Relaxed crystal structures

Sc2ZrTi2N6 (Cmcm), relaxed in r2SCAN:
{"group": "Cmcm", "cell": {"a": 3.026, "b": 10.125, "c": 15.469}, "sites": [["Zr", "4c", 0, 0.1521, 0.25], ["Ti", "8f", 0, 0.1018, 0.6373], ["Sc", "8f", 0, 0.3668, 0.5462], ["N", "4a", 0, 0, 0], ["N", "4c", 0, 0.8069, 0.25], ["N", "8f", 0, 0.2772, 0.0904], ["N", "8f", 0, 0.4669, 0.6669]]}

MgTiN2 (R-3m), relaxed in PBEsol:
{"group": "R-3m", "cell": {"a": 2.999, "c": 14.902}, "sites": [["Mg", "3a", 0, 0, 0], ["Ti", "3b", 0, 0, 0.5], ["N", "6c", 0, 0, 0.2429]]}

HfZr2N4 (I-42d), relaxed in r2SCAN:
{"group": "I-42d", "cell": {"a": 6.752, "c": 6.755}, "sites": [["Hf", "4a", 0, 0, 0], ["Zr", "8d", 0.3746, 0.25, 0.125], ["N", "16e", 0.0644, 0.3139, 0.9412]]}
